Relaxed point defects in GaAlIn2O6 (Cm)

Each is one defect in a periodic cell, named by the atoms that it adds and removes. Nearby atoms may have rearranged, and its site needn't be the most stable one. Unless it was free, the lattice is the bulk crystal's, which may come from another functional.

One O vacancy (Al9Ga9In18O53, charge +2), loosely relaxed in r2SCAN:
89
Lattice="0 9.5815 0 7.6984 4.7907 -5.7827 -11.6767 0 -5.947" pbc="T T T"
Al -5.403 4.791 -10.511
Al -5.391 8.016 -10.463
Al -5.392 11.147 -10.463
O -4.597 6.401 -10.307
O -4.597 12.762 -10.308
O -4.537 9.582 -10.223
In -2.42 6.384 -9.889
In -2.363 9.581 -9.91
In -2.42 12.778 -9.889
O -6.693 4.79 -9.276
O -6.708 8.014 -9.251
O -6.709 11.148 -9.251
O -0.26 6.383 -9.216
O -0.204 9.581 -9.239
O -0.26 12.779 -9.215
O -2.475 4.789 -8.388
O -2.463 7.998 -8.385
O -2.463 11.162 -8.384
In -6.807 3.204 -7.711
In -0.37 4.791 -7.651
In -6.807 6.375 -7.712
In -0.359 7.96 -7.715
In -6.843 9.58 -7.658
In -0.358 11.201 -7.714
O -4.689 3.178 -7.377
O 1.782 4.789 -7.382
O -4.689 6.395 -7.378
O 1.803 7.942 -7.429
O 1.804 11.219 -7.43
O -4.726 9.578 -7.308
Ga 2.623 9.58 -7.193
Ga -3.804 4.787 -7.09
Ga 2.682 6.367 -7.053
Ga -3.792 7.989 -7.09
Ga -3.792 11.165 -7.088
Ga 2.683 12.794 -7.054
O -7.18 1.622 -6.38
O -7.096 4.789 -6.374
O -7.178 7.956 -6.379
O -0.407 9.58 -6.38
O -0.633 3.18 -6.31
O 5.833 4.79 -6.302
O -0.634 6.4 -6.309
O 5.676 8.083 -6.173
O 5.675 11.079 -6.172
O -9.741 3.178 -5.412
O -3.24 4.789 -5.356
O -9.741 6.403 -5.411
O -9.796 9.581 -5.423
O 3.23 6.391 -5.317
O -3.217 8.023 -5.344
O 2.525 9.581 -5.315
O -3.215 11.136 -5.343
O 3.228 12.77 -5.316
Al 0.683 9.581 -5.043
Al -6.704 1.624 -4.697
Al -6.61 4.79 -4.696
Al -6.704 7.956 -4.696
Al -0.189 3.179 -4.608
Al -0.189 6.402 -4.608
O -5.782 3.177 -4.459
O -5.782 6.403 -4.459
O -5.913 9.581 -4.481
O 0.628 4.791 -4.363
O 0.685 7.947 -4.329
O 0.681 11.215 -4.327
In -3.614 3.176 -4.086
In -3.614 6.402 -4.086
In -3.866 9.58 -4.125
In 2.798 4.79 -4.011
In 2.872 7.933 -3.943
In 2.869 11.227 -3.943
O -1.47 3.154 -3.325
O -1.47 6.427 -3.325
O -3.617 1.519 -2.562
O -3.665 4.789 -2.568
O -3.615 8.061 -2.562
O 2.756 3.22 -2.483
O 2.756 6.359 -2.483
O 2.731 9.58 -2.499
In -1.576 4.79 -1.836
In -1.641 1.716 -1.655
In -1.64 7.864 -1.655
O 0.465 1.607 -1.507
O 0.501 4.79 -1.459
O 0.465 7.972 -1.508
Ga 1.416 3.193 -1.198
Ga 1.416 6.388 -1.198
Ga 1.369 9.58 -1.215

One O vacancy (Al9Ga9In18O53, charge +1, atomic moments summing to 0.6 μB), loosely relaxed in r2SCAN:
89
Lattice="0 9.5815 0 7.6984 4.7907 -5.7827 -11.6767 0 -5.947" pbc="T T T"
Al -5.398 4.79 -10.48
Al -5.391 7.989 -10.511
Al -5.392 11.172 -10.511
O -4.572 6.394 -10.27
O -4.559 9.581 -10.271
O -4.572 12.768 -10.271
In -2.408 6.383 -9.893
In -2.389 9.581 -9.902
In -2.408 12.778 -9.893
O -6.702 8.007 -9.278
O -6.702 11.155 -9.278
O -6.689 4.79 -9.245
O -0.244 6.375 -9.22
O -0.223 9.581 -9.238
O -0.243 12.786 -9.221
O -2.468 4.789 -8.384
O -2.467 7.992 -8.384
O -2.467 11.168 -8.384
In -6.807 3.201 -7.704
In -6.807 6.376 -7.704
In -0.371 7.964 -7.715
In -6.821 9.581 -7.69
In -0.37 11.199 -7.715
In -0.368 4.789 -7.647
O -4.693 3.184 -7.376
O -4.693 6.391 -7.377
O 1.766 7.951 -7.405
O -4.71 9.579 -7.361
O 1.767 11.212 -7.405
O 1.762 4.79 -7.341
Ga 2.598 9.581 -7.173
Ga -3.804 4.788 -7.089
Ga -3.799 7.987 -7.086
Ga -3.799 11.17 -7.086
Ga 2.659 6.377 -7.041
Ga 2.661 12.785 -7.042
O -7.14 1.605 -6.378
O -7.109 4.789 -6.368
O -7.138 7.974 -6.379
O -0.44 9.581 -6.38
O -0.647 3.178 -6.315
O -0.647 6.401 -6.316
O 5.755 4.789 -6.212
O 5.741 8.006 -6.238
O 5.738 11.152 -6.237
O -9.721 3.188 -5.403
O -3.254 4.79 -5.355
O -9.721 6.394 -5.404
O -3.231 8.009 -5.351
O -9.744 9.581 -5.415
O -3.229 11.151 -5.35
O 3.202 6.396 -5.304
O 2.503 9.583 -5.295
O 3.201 12.765 -5.304
Al 0.618 9.581 -5.013
Al -6.666 1.61 -4.689
Al -6.625 4.79 -4.689
Al -6.665 7.97 -4.689
Al -0.195 3.188 -4.616
Al -0.195 6.392 -4.616
O -5.793 3.187 -4.457
O -5.792 6.393 -4.457
O -5.85 9.581 -4.466
O 0.64 4.79 -4.375
O 0.677 7.938 -4.327
O 0.676 11.223 -4.325
In -3.623 3.184 -4.072
In -3.623 6.395 -4.071
In -3.757 9.58 -4.079
In 2.807 4.789 -4.009
In 2.862 7.926 -3.933
In 2.861 11.236 -3.932
O -1.478 3.182 -3.357
O -1.478 6.399 -3.356
O -3.693 1.571 -2.566
O -3.689 8.011 -2.565
O 2.762 3.224 -2.467
O -3.691 4.789 -2.549
O 2.763 6.356 -2.468
O 2.748 9.58 -2.501
In -1.62 1.598 -1.772
In -1.588 4.789 -1.83
In -1.62 7.978 -1.769
O 0.505 1.603 -1.479
O 0.511 4.79 -1.469
O 0.504 7.975 -1.479
Ga 1.412 3.196 -1.186
Ga 1.413 6.383 -1.187
Ga 1.392 9.58 -1.202

One Ga vacancy (Al9Ga8In18O54, charge -3), loosely relaxed in r2SCAN:
89
Lattice="0 9.5815 0 7.6984 4.7907 -5.7827 -11.6767 0 -5.947" pbc="T T T"
Al -5.408 4.791 -10.507
Al -5.411 7.992 -10.521
Al -5.41 11.171 -10.52
O -4.606 6.395 -10.343
O -4.575 9.582 -10.278
O -4.607 12.769 -10.34
In -2.389 9.581 -9.876
In -2.469 6.354 -9.782
In -2.47 12.811 -9.78
O -6.726 4.791 -9.304
O -6.723 8.011 -9.305
O -6.722 11.153 -9.304
O -0.2 6.418 -9.197
O -0.196 9.582 -9.229
O -0.2 12.746 -9.196
O -2.411 4.793 -8.439
O -2.432 8.033 -8.357
O -2.432 11.129 -8.358
In -6.736 3.204 -7.697
In -6.737 6.378 -7.696
In -0.352 7.988 -7.677
In -6.81 9.58 -7.707
In -0.352 11.176 -7.676
In -0.511 4.791 -7.619
O -4.747 3.091 -7.468
O -4.747 6.486 -7.473
O 1.713 4.791 -7.376
O -4.72 9.579 -7.369
O 1.766 8.001 -7.349
O 1.767 11.163 -7.349
Ga 2.613 6.382 -7.08
Ga -3.838 7.951 -7.097
Ga 2.68 9.581 -7.056
Ga -3.837 11.205 -7.098
Ga 2.612 12.782 -7.08
O -7.211 1.585 -6.364
O -7.246 4.79 -6.365
O -7.211 7.995 -6.364
O -0.527 3.16 -6.29
O 5.767 4.79 -6.263
O -0.526 6.421 -6.291
O 5.78 8.001 -6.265
O -0.581 9.581 -6.306
O 5.782 11.161 -6.264
O -9.8 3.156 -5.359
O -9.802 6.427 -5.357
O -3.209 8.027 -5.369
O -9.782 9.582 -5.402
O -3.205 11.134 -5.37
O -2.966 4.791 -5.286
O 3.133 6.382 -5.326
O 3.163 9.582 -5.302
O 3.133 12.781 -5.325
Al -6.664 1.6 -4.693
Al -6.625 4.791 -4.724
Al -6.664 7.983 -4.693
Al -0.146 3.189 -4.593
Al -0.147 6.392 -4.594
Al -0.16 9.582 -4.607
O -5.805 3.19 -4.486
O -5.804 6.392 -4.486
O -5.814 9.582 -4.482
O 0.674 4.791 -4.335
O 0.679 7.996 -4.349
O 0.68 11.167 -4.35
In -3.594 3.235 -4.197
In -3.594 6.344 -4.193
In -3.651 9.581 -4.07
In 2.842 4.791 -3.986
In 2.834 7.981 -3.995
In 2.835 11.182 -3.996
O -1.454 9.582 -3.361
O -1.399 3.161 -3.325
O -1.399 6.42 -3.325
O -3.719 1.611 -2.577
O -3.719 7.969 -2.576
O 2.767 3.188 -2.478
O -3.681 4.79 -2.533
O 2.765 6.392 -2.477
O 2.743 9.581 -2.491
In -1.594 4.79 -1.856
In -1.618 1.601 -1.821
In -1.617 7.979 -1.821
O 0.515 1.599 -1.503
O 0.54 4.791 -1.456
O 0.515 7.983 -1.502
Ga 1.435 3.181 -1.172
Ga 1.433 6.401 -1.17
Ga 1.413 9.582 -1.184

One Ga vacancy (Al9Ga8In18O54, charge -2, atomic moments summing to 0.8 μB), loosely relaxed in r2SCAN:
89
Lattice="0 9.5815 0 7.6984 4.7907 -5.7827 -11.6767 0 -5.947" pbc="T T T"
Al -5.399 4.791 -10.499
Al -5.409 7.992 -10.52
Al -5.408 11.171 -10.52
O -4.601 6.399 -10.313
O -4.574 9.582 -10.286
O -4.601 12.765 -10.312
In -2.392 9.583 -9.877
In -2.45 6.357 -9.814
In -2.448 12.807 -9.815
O -6.712 4.791 -9.286
O -6.712 8.007 -9.292
O -6.712 11.157 -9.293
O -0.192 6.428 -9.197
O -0.201 9.582 -9.223
O -0.191 12.735 -9.197
O -2.385 4.791 -8.463
O -2.436 8.024 -8.358
O -2.436 11.141 -8.357
In -6.739 3.199 -7.691
In -6.739 6.38 -7.69
In -0.351 7.988 -7.674
In -6.809 9.582 -7.702
In -0.351 11.174 -7.674
In -0.475 4.79 -7.646
O -4.729 3.119 -7.409
O 1.719 4.79 -7.366
O -4.728 6.465 -7.412
O 1.775 7.995 -7.353
O -4.701 9.583 -7.365
O 1.775 11.167 -7.353
Ga 2.615 6.375 -7.059
Ga -3.825 7.96 -7.094
Ga 2.676 9.581 -7.059
Ga -3.824 11.208 -7.094
Ga 2.616 12.787 -7.06
O -7.191 1.586 -6.363
O -7.231 4.79 -6.364
O -7.19 7.995 -6.363
O -0.568 3.172 -6.291
O 5.794 4.79 -6.259
O -0.568 6.408 -6.292
O 5.786 7.997 -6.271
O -0.595 9.581 -6.305
O 5.788 11.164 -6.271
O -9.788 3.165 -5.369
O -3.107 4.79 -5.379
O -9.788 6.418 -5.369
O -3.217 8.008 -5.355
O -9.775 9.583 -5.429
O -3.216 11.155 -5.355
O 3.146 6.381 -5.315
O 3.179 9.582 -5.313
O 3.146 12.782 -5.316
Al -6.66 1.597 -4.691
Al -6.64 4.79 -4.716
Al -6.659 7.983 -4.692
Al -0.14 3.189 -4.604
Al -0.14 6.393 -4.605
Al -0.159 9.581 -4.61
O -5.798 3.195 -4.479
O -5.797 6.385 -4.48
O -5.806 9.581 -4.471
O 0.676 7.993 -4.358
O 0.676 11.17 -4.358
O 0.673 4.791 -4.342
In -3.651 3.195 -4.128
In -3.649 6.386 -4.128
In -3.649 9.581 -4.061
In 2.846 4.79 -3.974
In 2.842 7.983 -3.993
In 2.842 11.18 -3.993
O -1.456 3.193 -3.383
O -1.455 6.388 -3.384
O -1.456 9.582 -3.365
O -3.714 1.602 -2.558
O -3.691 4.791 -2.578
O -3.714 7.978 -2.559
O 2.771 3.186 -2.479
O 2.771 6.394 -2.479
O 2.743 9.581 -2.5
In -1.613 1.599 -1.823
In -1.587 4.79 -1.848
In -1.612 7.981 -1.824
O 0.508 1.607 -1.516
O 0.536 4.79 -1.472
O 0.508 7.973 -1.516
Ga 1.438 3.183 -1.177
Ga 1.437 6.397 -1.177
Ga 1.399 9.581 -1.204

One Al vacancy (Al8Ga9In18O54, charge -3), loosely relaxed in r2SCAN:
89
Lattice="0 9.5815 0 7.6984 4.7907 -5.7827 -11.6767 0 -5.947" pbc="T T T"
Al -5.391 4.791 -10.502
Al -5.38 7.979 -10.532
Al -5.381 11.184 -10.531
O -4.55 6.388 -10.275
O -4.551 9.582 -10.31
O -4.55 12.776 -10.276
In -2.37 6.385 -9.959
In -2.37 12.78 -9.96
In -2.371 9.58 -9.906
O -6.659 7.988 -9.269
O -0.247 9.58 -9.254
O -6.658 11.175 -9.269
O -6.648 4.791 -9.24
O -0.216 6.394 -9.205
O -0.216 12.77 -9.204
O -2.523 7.927 -8.49
O -2.523 11.235 -8.492
O -2.473 4.79 -8.435
In -6.789 3.193 -7.719
In -0.375 4.793 -7.669
In -6.79 6.387 -7.719
In -6.802 9.58 -7.717
In -0.435 8.02 -7.571
In -0.434 11.145 -7.573
O -4.68 3.191 -7.401
O -4.681 6.388 -7.4
O -4.677 9.58 -7.438
O 1.707 7.988 -7.284
O 1.707 11.176 -7.279
O 1.726 4.791 -7.236
Ga -3.79 4.79 -7.112
Ga -3.762 7.996 -7.117
Ga -3.76 11.163 -7.118
Ga 2.639 6.397 -6.985
Ga 2.605 9.582 -6.984
Ga 2.641 12.766 -6.985
O -1.226 9.584 -6.568
O -7.063 4.79 -6.365
O -7.055 1.592 -6.348
O -0.774 3.23 -6.315
O -0.775 6.353 -6.315
O -7.054 7.987 -6.348
O 5.852 7.974 -6.282
O 5.851 11.189 -6.282
O 5.84 4.791 -6.226
O -9.714 3.211 -5.46
O -9.714 6.371 -5.46
O -9.689 9.582 -5.471
O -3.336 4.79 -5.353
O -3.424 11.209 -5.35
O 3.362 6.355 -5.315
O -3.428 7.953 -5.35
O 3.316 9.582 -5.314
O 3.362 12.808 -5.315
Al -6.641 4.79 -4.666
Al -6.593 1.592 -4.645
Al -0.199 3.216 -4.63
Al -0.199 6.369 -4.63
Al -6.593 7.988 -4.645
O -5.816 3.207 -4.411
O 0.636 4.793 -4.417
O -5.816 6.373 -4.408
O -5.781 9.581 -4.385
O 0.865 7.652 -4.337
O 0.864 11.515 -4.332
In -3.501 9.582 -4.063
In -3.662 3.2 -4.032
In 2.776 4.791 -4.028
In -3.661 6.38 -4.032
In 2.814 7.976 -4.029
In 2.814 11.186 -4.029
O -1.523 3.229 -3.388
O -1.523 6.356 -3.388
O -1.598 9.581 -3.216
O -3.773 1.638 -2.534
O 2.825 3.228 -2.467
O -3.754 4.79 -2.516
O 2.823 6.353 -2.467
O -3.773 7.943 -2.534
O 2.802 9.581 -2.483
In -1.597 1.57 -1.865
In -1.598 8.012 -1.864
In -1.617 4.791 -1.839
O 0.52 4.792 -1.543
O 0.52 1.608 -1.44
O 0.52 7.976 -1.442
Ga 1.422 3.199 -1.257
Ga 1.421 6.385 -1.256
Ga 1.395 9.583 -1.274

One Al vacancy (Al8Ga9In18O54, charge -2, atomic moments summing to 0.8 μB), loosely relaxed in r2SCAN:
89
Lattice="0 9.5815 0 7.6984 4.7907 -5.7827 -11.6767 0 -5.947" pbc="T T T"
Al -5.39 4.792 -10.496
Al -5.402 7.981 -10.536
Al -5.403 11.184 -10.536
O -4.551 6.399 -10.262
O -4.562 9.583 -10.303
O -4.551 12.767 -10.261
In -2.396 6.391 -9.927
In -2.397 9.583 -9.907
In -2.396 12.776 -9.928
O -6.672 7.984 -9.271
O -6.673 11.18 -9.272
O -6.657 4.792 -9.241
O -0.223 6.381 -9.224
O -0.238 9.582 -9.212
O -0.222 12.784 -9.224
O -2.475 4.791 -8.415
O -2.468 7.985 -8.401
O -2.467 11.18 -8.401
In -6.821 3.198 -7.726
In -0.373 4.792 -7.667
In -6.822 6.384 -7.725
In -0.348 7.95 -7.663
In -6.828 9.582 -7.741
In -0.348 11.215 -7.664
O -4.701 3.2 -7.406
O -4.702 6.382 -7.406
O -4.699 9.582 -7.433
O 1.733 4.786 -7.267
O 1.729 7.991 -7.279
O 1.729 11.165 -7.277
Ga -3.807 4.791 -7.105
Ga -3.821 7.982 -7.11
Ga -3.821 11.181 -7.111
Ga 2.654 6.386 -6.984
Ga 2.649 9.578 -6.985
Ga 2.656 12.769 -6.984
O -7.072 1.593 -6.366
O -7.092 4.79 -6.359
O -7.073 7.989 -6.366
O -0.947 9.583 -6.435
O -0.752 3.207 -6.337
O -0.751 6.375 -6.337
O 5.845 7.975 -6.289
O 5.846 11.189 -6.289
O 5.845 4.792 -6.216
O -9.715 3.205 -5.431
O -3.326 4.791 -5.359
O -9.715 6.38 -5.431
O -3.356 7.973 -5.368
O -9.719 9.583 -5.44
O -3.353 11.192 -5.369
O 3.348 6.357 -5.306
O 3.314 9.579 -5.301
O 3.348 12.801 -5.306
Al -6.604 1.585 -4.673
Al -6.646 4.791 -4.67
Al -6.604 7.998 -4.673
Al -0.204 3.215 -4.641
Al -0.202 6.367 -4.641
O -5.825 3.2 -4.419
O 0.627 4.791 -4.432
O -5.826 6.383 -4.418
O 0.828 7.682 -4.357
O -5.782 9.583 -4.413
O 0.823 11.477 -4.353
In -3.656 3.195 -4.039
In 2.775 4.789 -4.029
In -3.656 6.387 -4.039
In 2.793 7.976 -4.027
In -3.538 9.582 -4.036
In 2.789 11.182 -4.028
O -1.52 3.227 -3.404
O -1.519 6.357 -3.405
O -1.612 9.582 -3.228
O -3.782 1.654 -2.543
O 2.8 3.227 -2.473
O -3.747 4.79 -2.531
O 2.8 6.352 -2.473
O -3.781 7.926 -2.543
O 2.782 9.58 -2.487
In -1.595 1.569 -1.861
In -1.612 4.792 -1.851
In -1.594 8.014 -1.862
O 0.525 1.607 -1.454
O 0.52 4.791 -1.518
O 0.525 7.975 -1.452
Ga 1.42 3.197 -1.235
Ga 1.419 6.385 -1.235
Ga 1.396 9.582 -1.248

One In vacancy (Al9Ga9In17O54, charge -3), loosely relaxed in r2SCAN:
89
Lattice="0 9.5815 0 7.6984 4.7907 -5.7827 -11.6767 0 -5.947" pbc="T T T"
Al -5.397 4.792 -10.512
Al -5.394 7.992 -10.516
Al -5.394 11.174 -10.517
O -4.579 6.392 -10.25
O -4.567 9.583 -10.261
O -4.579 12.774 -10.251
In -2.423 6.393 -9.879
In -2.407 9.582 -9.871
In -2.424 12.771 -9.88
O -6.692 4.791 -9.27
O -6.701 7.996 -9.282
O -6.701 11.169 -9.283
O -0.281 6.425 -9.229
O -0.233 9.582 -9.225
O -0.281 12.739 -9.228
O -2.477 4.79 -8.375
O -2.488 7.994 -8.398
O -2.487 11.169 -8.398
In -6.81 3.195 -7.735
In -0.311 4.792 -7.735
In -6.81 6.386 -7.735
In -0.393 7.982 -7.651
In -6.825 9.583 -7.698
In -0.393 11.181 -7.651
O -4.708 3.186 -7.399
O -4.708 6.392 -7.399
O -4.713 9.579 -7.401
O 1.766 4.791 -7.287
O 1.72 7.984 -7.324
O 1.721 11.179 -7.325
Ga -3.81 4.789 -7.055
Ga 2.675 6.395 -7.072
Ga 2.635 9.581 -7.083
Ga 2.676 12.769 -7.071
Ga -3.784 8 -7.007
Ga -3.784 11.159 -7.007
O -7.186 1.623 -6.4
O -7.125 4.791 -6.381
O -7.185 7.958 -6.401
O -0.609 3.234 -6.348
O -0.609 6.348 -6.348
O 5.863 7.993 -6.261
O -0.606 9.582 -6.324
O 5.863 11.171 -6.261
O 5.811 4.792 -6.23
O -9.756 3.203 -5.408
O -9.757 6.38 -5.409
O -3.017 7.893 -5.427
O -9.805 9.583 -5.414
O -3.023 11.265 -5.425
O -3.356 4.791 -5.31
O 3.179 6.392 -5.3
O 3.182 9.582 -5.328
O 3.178 12.772 -5.3
Al -6.67 1.58 -4.698
Al -6.629 4.792 -4.686
Al -6.671 8.003 -4.699
Al -0.18 3.202 -4.648
Al -0.181 6.381 -4.648
Al -0.211 9.583 -4.613
O -5.84 3.179 -4.47
O -5.84 6.404 -4.47
O -6.001 9.582 -4.487
O 0.669 4.792 -4.392
O 0.666 7.969 -4.432
O 0.667 11.196 -4.432
In -3.638 3.076 -4.075
In -3.638 6.505 -4.074
In 2.806 4.791 -4.022
In 2.8 7.987 -4.02
In 2.801 11.175 -4.02
O -1.422 3.224 -3.377
O -1.422 6.36 -3.377
O -1.196 9.582 -3.194
O -3.722 4.791 -2.573
O 2.75 3.198 -2.497
O 2.75 6.381 -2.497
O 2.726 9.581 -2.503
O -3.659 1.758 -2.441
O -3.659 7.828 -2.442
In -1.65 1.578 -1.875
In -1.633 4.791 -1.863
In -1.65 8.006 -1.875
O 0.511 1.619 -1.471
O 0.52 4.791 -1.502
O 0.51 7.962 -1.471
Ga 1.402 3.199 -1.205
Ga 1.401 6.383 -1.206
Ga 1.351 9.581 -1.226

One In vacancy (Al9Ga9In17O54, charge -2, atomic moments summing to 0.8 μB), loosely relaxed in r2SCAN:
89
Lattice="0 9.5815 0 7.6984 4.7907 -5.7827 -11.6767 0 -5.947" pbc="T T T"
Al -5.393 4.792 -10.507
Al -5.394 7.99 -10.518
Al -5.394 11.175 -10.518
O -4.561 9.583 -10.256
O -4.572 6.393 -10.24
O -4.573 12.773 -10.241
In -2.412 6.392 -9.898
In -2.391 9.582 -9.899
In -2.412 12.773 -9.898
O -6.682 4.792 -9.258
O -6.692 7.997 -9.273
O -6.692 11.168 -9.272
O -0.275 6.421 -9.218
O -0.222 9.583 -9.226
O -0.274 12.745 -9.218
O -2.481 4.79 -8.381
O -2.48 8 -8.403
O -2.48 11.164 -8.401
In -6.817 3.193 -7.731
In -0.333 4.791 -7.712
In -6.817 6.389 -7.731
In -0.373 7.984 -7.658
In -6.851 9.582 -7.693
In -0.373 11.181 -7.658
O -4.697 3.18 -7.367
O -4.698 6.396 -7.366
O -4.721 9.576 -7.368
O 1.739 4.791 -7.274
O 1.731 7.98 -7.322
O 1.73 11.184 -7.324
Ga -3.802 4.788 -7.058
Ga 2.679 6.383 -7.071
Ga -3.792 8.002 -7.064
Ga 2.632 9.582 -7.061
Ga -3.797 11.152 -7.065
Ga 2.679 12.78 -7.071
O -7.173 1.624 -6.392
O -7.102 4.791 -6.379
O -7.173 7.957 -6.392
O -0.69 3.217 -6.335
O -0.69 6.365 -6.336
O 5.856 7.988 -6.264
O -0.614 9.582 -6.325
O 5.856 11.177 -6.263
O 5.813 4.791 -6.226
O -9.74 3.2 -5.418
O -9.742 6.383 -5.418
O -3.016 7.933 -5.435
O -9.791 9.583 -5.425
O -3.03 11.224 -5.431
O -3.352 4.79 -5.301
O 3.188 6.39 -5.304
O 3.19 9.582 -5.318
O 3.187 12.775 -5.305
Al -6.666 1.575 -4.69
Al -6.618 4.793 -4.685
Al -6.665 8.011 -4.691
Al -0.187 3.201 -4.646
Al -0.187 6.382 -4.646
Al -0.191 9.582 -4.614
O -5.823 3.176 -4.465
O -5.821 6.41 -4.466
O -5.97 9.584 -4.484
O 0.658 4.792 -4.407
O 0.669 7.962 -4.438
O 0.669 11.202 -4.439
In -3.654 3.097 -4.03
In 2.81 4.791 -4.027
In -3.65 6.487 -4.033
In 2.807 7.982 -4.022
In 2.807 11.181 -4.022
O -1.448 3.22 -3.39
O -1.448 6.365 -3.39
O -1.213 9.581 -3.219
O -3.725 4.792 -2.557
O -3.668 1.719 -2.47
O 2.751 3.201 -2.503
O 2.75 6.379 -2.503
O -3.668 7.863 -2.47
O 2.721 9.581 -2.508
In -1.65 1.567 -1.875
In -1.625 4.793 -1.852
In -1.65 8.016 -1.874
O 0.504 1.619 -1.478
O 0.517 4.79 -1.508
O 0.503 7.962 -1.478
Ga 1.401 3.196 -1.212
Ga 1.4 6.384 -1.213
Ga 1.346 9.581 -1.231

One interstitial O atom (Al9Ga9In18O55, charge -2), loosely relaxed in r2SCAN:
91
Lattice="0 9.5815 0 7.6984 4.7907 -5.7827 -11.6767 0 -5.947" pbc="T T T"
O -3.136 8.04 -10.95
Al -5.052 7.937 -10.601
Al -5.467 4.746 -10.525
O -4.636 12.751 -10.355
O -4.566 6.195 -10.171
O -4.748 9.732 -10.224
In -2.273 6.374 -9.977
In -2.512 12.746 -9.811
In -2.634 9.639 -9.662
O -6.551 7.914 -9.369
O -6.761 4.746 -9.284
O -6.794 11.236 -9.302
O -0.167 6.365 -9.166
O -0.311 9.606 -9.216
O -0.261 12.739 -9.216
O -2.403 4.821 -8.375
O -2.358 7.901 -8.34
O -2.582 11.249 -8.249
In -6.63 9.509 -7.918
In -6.732 6.391 -7.799
In -0.319 4.785 -7.695
In -0.293 7.977 -7.694
In -0.434 11.176 -7.661
In -6.906 3.193 -7.644
O -4.491 9.438 -7.588
O -4.703 3.346 -7.544
O 1.788 4.774 -7.337
O -4.659 6.393 -7.287
O 1.81 7.983 -7.344
O 1.734 11.159 -7.344
Ga -3.741 4.812 -7.092
Ga 2.669 6.368 -7.032
Ga -3.673 7.917 -7.032
Ga 2.672 9.594 -7.028
Ga -4.154 11.209 -7.005
Ga 2.641 12.745 -7.022
Ga -10.039 3.068 -6.871
O -6.171 11.09 -6.58
O -7.076 8.016 -6.451
O -7.169 4.884 -6.406
O -0.616 3.203 -6.314
O 5.76 4.774 -6.291
O -0.602 6.387 -6.313
O 5.902 7.944 -6.284
O -0.628 9.56 -6.319
O 5.714 11.17 -6.338
O -8.455 2.379 -5.832
O -9.683 9.449 -5.372
O -3.25 4.781 -5.331
O -9.774 6.322 -5.307
O 3.146 6.353 -5.286
O -3.23 7.995 -5.28
O 3.159 9.596 -5.282
O -3.372 11.188 -5.341
O 3.123 12.757 -5.278
Al -6.861 1.718 -4.905
Al -6.735 4.849 -4.703
Al -6.701 8.012 -4.724
Al -0.185 3.195 -4.618
Al -0.158 6.394 -4.621
Al -0.182 9.559 -4.625
Al 6.132 11.231 -4.632
O -5.894 3.267 -4.486
O -5.843 6.416 -4.451
O -5.919 9.606 -4.455
O 0.639 4.788 -4.374
O 0.68 7.986 -4.37
O 0.622 11.166 -4.374
In -3.72 3.195 -4.032
In -3.669 6.373 -4.032
In 2.904 7.968 -4.005
In -3.774 9.598 -4.034
In 2.774 4.777 -3.943
In 2.752 11.17 -3.939
O -1.474 3.18 -3.383
O -1.447 6.374 -3.375
O -1.473 9.572 -3.383
O -3.687 1.596 -2.532
O 2.719 3.193 -2.482
O -3.683 4.783 -2.532
O 2.781 6.415 -2.473
O -3.727 7.978 -2.546
O 2.838 9.531 -2.474
In -1.58 7.98 -1.861
In -1.508 1.572 -1.847
In -1.483 4.761 -1.829
O 0.63 1.524 -1.461
O 0.655 4.707 -1.478
O 0.545 7.923 -1.471
Ga 1.495 9.495 -1.17
Ga 1.466 6.328 -1.131

One interstitial O atom (Al9Ga9In18O55, charge -1, atomic moments summing to 0.9 μB), loosely relaxed in r2SCAN:
91
Lattice="0 9.5815 0 7.6984 4.7907 -5.7827 -11.6767 0 -5.947" pbc="T T T"
O -2.964 8.022 -11.015
Al -5.114 7.952 -10.57
Al -5.48 11.208 -10.559
Al -5.441 4.751 -10.53
O -4.602 12.755 -10.317
O -4.563 6.242 -10.197
O -4.654 9.694 -10.209
In -2.35 6.344 -9.9
In -2.457 12.744 -9.853
In -2.509 9.622 -9.751
O -6.735 4.762 -9.291
O -6.575 7.933 -9.348
O -6.757 11.216 -9.315
O -0.288 9.587 -9.226
O -0.253 12.748 -9.212
O -0.222 6.361 -9.143
O -2.434 4.781 -8.364
O -2.411 7.94 -8.341
O -2.523 11.215 -8.303
In -6.702 9.514 -7.884
In -6.755 6.401 -7.778
In -6.863 3.22 -7.715
In -0.342 4.774 -7.661
In -0.336 7.972 -7.662
In -0.395 11.175 -7.66
O -4.7 3.27 -7.468
O -4.595 9.505 -7.46
O 1.768 4.772 -7.329
O -4.66 6.389 -7.331
O 1.775 7.977 -7.335
O 1.742 11.161 -7.341
Ga -3.769 4.797 -7.074
Ga -10.156 3.107 -7.009
Ga 2.649 6.37 -7.037
Ga -3.727 7.95 -7.037
Ga 2.652 9.581 -7.034
Ga -3.984 11.2 -7.046
Ga 2.643 12.751 -7.026
O -6.492 11.098 -6.537
O -7.118 4.858 -6.407
O -7.093 8.004 -6.425
O -0.643 3.186 -6.307
O 5.783 4.773 -6.285
O -0.642 6.378 -6.301
O 5.925 7.956 -6.272
O -0.642 9.569 -6.314
O 5.769 11.164 -6.312
O -8.415 2.409 -5.814
O -9.725 6.34 -5.36
O -9.696 9.495 -5.381
O -3.264 4.782 -5.325
O 3.171 6.359 -5.303
O -3.251 7.994 -5.291
O 3.175 9.585 -5.298
O -3.354 11.185 -5.339
O 3.15 12.762 -5.288
Al -6.799 1.684 -4.782
Al -6.696 4.827 -4.702
Al -6.683 8.01 -4.71
Al -0.185 3.187 -4.617
Al -0.17 6.389 -4.616
Al -0.182 9.562 -4.62
O -5.867 3.239 -4.446
O 0.642 4.784 -4.385
O -5.835 6.409 -4.445
O 0.671 7.98 -4.377
O -5.899 9.616 -4.43
O 0.637 11.165 -4.382
In -3.699 3.193 -4.028
In 2.785 4.781 -3.974
In -3.666 6.378 -4.03
In 2.883 7.968 -4.018
In -3.74 9.593 -4.031
In 2.78 11.169 -3.973
O -1.477 3.178 -3.382
O -1.46 6.376 -3.371
O -1.477 9.573 -3.381
O -3.696 1.595 -2.53
O 2.733 3.192 -2.493
O -3.692 4.781 -2.53
O 2.781 6.405 -2.492
O -3.719 7.979 -2.541
O 2.811 9.543 -2.489
In -1.581 7.976 -1.85
In -1.543 1.576 -1.844
In -1.523 4.765 -1.837
O 0.591 1.53 -1.499
O 0.61 4.74 -1.514
O 0.544 7.939 -1.477
Ga 1.457 6.344 -1.167
Ga 1.473 9.518 -1.181
